Relaxed structures from a DFT study of gaseous MoO2Cl2(OMe2); name: dichloro(dimethyl ether)dioxomolybdenum

They can include metastable forms and fragments. An ion may have rearranged or come apart. Learned potentials proposed many of the starting structures.

The neutral form of MoO2Cl2(OMe2) (2 C, 2 Cl, 6 H, 1 Mo and 3 O atoms, singlet), relaxed in ωB97X-D3(BJ):
14
pbc="F F F"
Mo 1.831 0.849 -0.141
O 3.166 1.83 -0.117
O 2.401 -0.609 0.41
Cl 1.397 0.871 -2.376
Cl 0.562 1.943 1.412
C -0.527 -1.309 0.833
O -0.278 -0.401 -0.242
C -1.475 0.24 -0.68
H -0.873 -0.761 1.726
H 0.414 -1.824 1.052
H -1.292 -2.041 0.527
H -2.197 -0.519 -1.024
H -1.917 0.832 0.138
H -1.212 0.898 -1.517

The cation of MoO2Cl2(OMe2) (2 C, 2 Cl, 6 H, 1 Mo and 3 O atoms, charge +1, doublet), relaxed in ωB97X-D3(BJ):
14
pbc="F F F"
Mo 1.736 1.701 -0.745
O 0.081 1.575 -0.6
O 2.313 0.201 -0.279
Cl 2.488 3.257 0.637
Cl 2.275 2.094 -2.854
C 0.022 -1.633 0.398
O -1.005 -1.002 -0.285
C -2.033 -0.323 0.433
H -0.16 -1.717 1.478
H 0.944 -1.002 0.195
H 0.237 -2.581 -0.127
H -2.846 -1.072 0.535
H -1.677 0.001 1.421
H -2.375 0.501 -0.207

The anion of MoO2Cl2(OMe2) (2 C, 2 Cl, 6 H, 1 Mo and 3 O atoms, charge -1, doublet), relaxed in ωB97X-D3(BJ):
14
pbc="F F F"
Mo 1.485 2.153 0.066
O 2.126 0.582 0.19
O 2.589 3.421 -0.163
Cl -0.21 2.214 -1.563
Cl 0.055 2.597 1.88
C -1.115 -0.792 0.949
O -1.143 -1.913 0.081
C -0.281 -1.726 -1.026
H -1.81 -0.998 1.777
H -1.433 0.131 0.431
H -0.103 -0.619 1.355
H -0.586 -0.853 -1.631
H -0.337 -2.637 -1.643
H 0.763 -1.56 -0.702

The neutral form of MoOCl2(OMe2) (2 C, 2 Cl, 6 H, 1 Mo and 2 O atoms, triplet), relaxed in ωB97X-D3(BJ):
13
pbc="F F F"
Mo 1.531 0.41 -1.166
O 2.71 1.544 -0.958
Cl 2.263 -1.78 -1.311
Cl -0.296 1.076 -2.426
C -0.781 -1.265 0.245
O 0.111 -0.151 0.43
C -0.533 0.983 1.031
H -1.581 -0.987 -0.459
H -0.183 -2.089 -0.161
H -1.203 -1.546 1.222
H 0.231 1.761 1.164
H -1.335 1.354 0.375
H -0.935 0.689 2.013

The cation of MoOCl2(OMe2) (2 C, 2 Cl, 6 H, 1 Mo and 2 O atoms, charge +1, doublet), relaxed in ωB97X-D3(BJ):
13
pbc="F F F"
Mo 1.517 0.285 -1.007
O 2.504 0.411 0.285
Cl 1.73 -1.561 -2.22
Cl 1.115 2.163 -2.119
C -0.57 -1.351 0.472
O -0.258 -0.036 -0.103
C -0.91 1.07 0.61
H -1.664 -1.436 0.519
H -0.155 -2.106 -0.203
H -0.119 -1.412 1.472
H -0.713 1.985 0.039
H -1.987 0.858 0.631
H -0.49 1.13 1.624

The anion of MoOCl2(OMe2) (2 C, 2 Cl, 6 H, 1 Mo and 2 O atoms, charge -1, doublet), relaxed in ωB97X-D3(BJ):
13
pbc="F F F"
Mo 0.471 1.175 -2.453
O -0.873 1.353 -1.494
Cl 0.366 1.792 -4.705
Cl 2.418 0.3 -1.492
C -0.029 0.442 1.762
O -0.43 -0.913 1.856
C -0.521 -1.514 0.576
H 0.963 0.536 1.281
H 0.023 0.84 2.788
H -0.746 1.036 1.168
H -1.259 -0.996 -0.063
H -0.833 -2.559 0.727
H 0.45 -1.493 0.05

The neutral form of MoO2Cl(OMe2) (2 C, 1 Cl, 6 H, 1 Mo and 3 O atoms, doublet), relaxed in ωB97X-D3(BJ):
13
pbc="F F F"
Mo 0.784 0.783 1.586
O 2.072 1.671 0.955
O 1.157 -0.375 2.755
Cl -1.135 2.021 2.038
C 0.645 -1.167 -0.734
O -0.168 -0.199 -0.042
C -1.274 0.285 -0.832
H 0.004 -1.992 -1.078
H 1.385 -1.546 -0.017
H 1.151 -0.685 -1.584
H -1.839 0.979 -0.201
H -0.885 0.799 -1.724
H -1.898 -0.574 -1.121

The cation of MoO2Cl(OMe2) (2 C, 1 Cl, 6 H, 1 Mo and 3 O atoms, charge +1, singlet), relaxed in ωB97X-D3(BJ):
13
pbc="F F F"
Mo 1.659 0.772 -0.03
O 2.603 -0.144 -1.022
O 2.286 0.659 1.489
Cl 1.558 2.871 -0.721
C -0.754 -0.738 -1.165
O -0.174 -0.074 0.012
C -0.998 -0.159 1.228
H -0.877 -1.803 -0.927
H -1.714 -0.253 -1.385
H -0.05 -0.606 -1.997
H -1.955 0.337 1.02
H -0.453 0.359 2.027
H -1.131 -1.221 1.471

The anion of MoO2Cl(OMe2) (2 C, 1 Cl, 6 H, 1 Mo and 3 O atoms, charge -1, triplet), relaxed in ωB97X-D3(BJ):
13
pbc="F F F"
Mo 0.62 1.173 2.522
O -0.326 -0.238 2.217
O 0.856 1.854 4.083
Cl 1.643 2.226 0.639
C 0.605 -1.285 -1.015
O -0.574 -0.98 -1.738
C -1.258 0.12 -1.164
H 1.32 -0.44 -1.038
H 1.065 -2.164 -1.493
H 0.382 -1.506 0.044
H -2.173 0.282 -1.756
H -1.521 -0.076 -0.109
H -0.638 1.036 -1.192
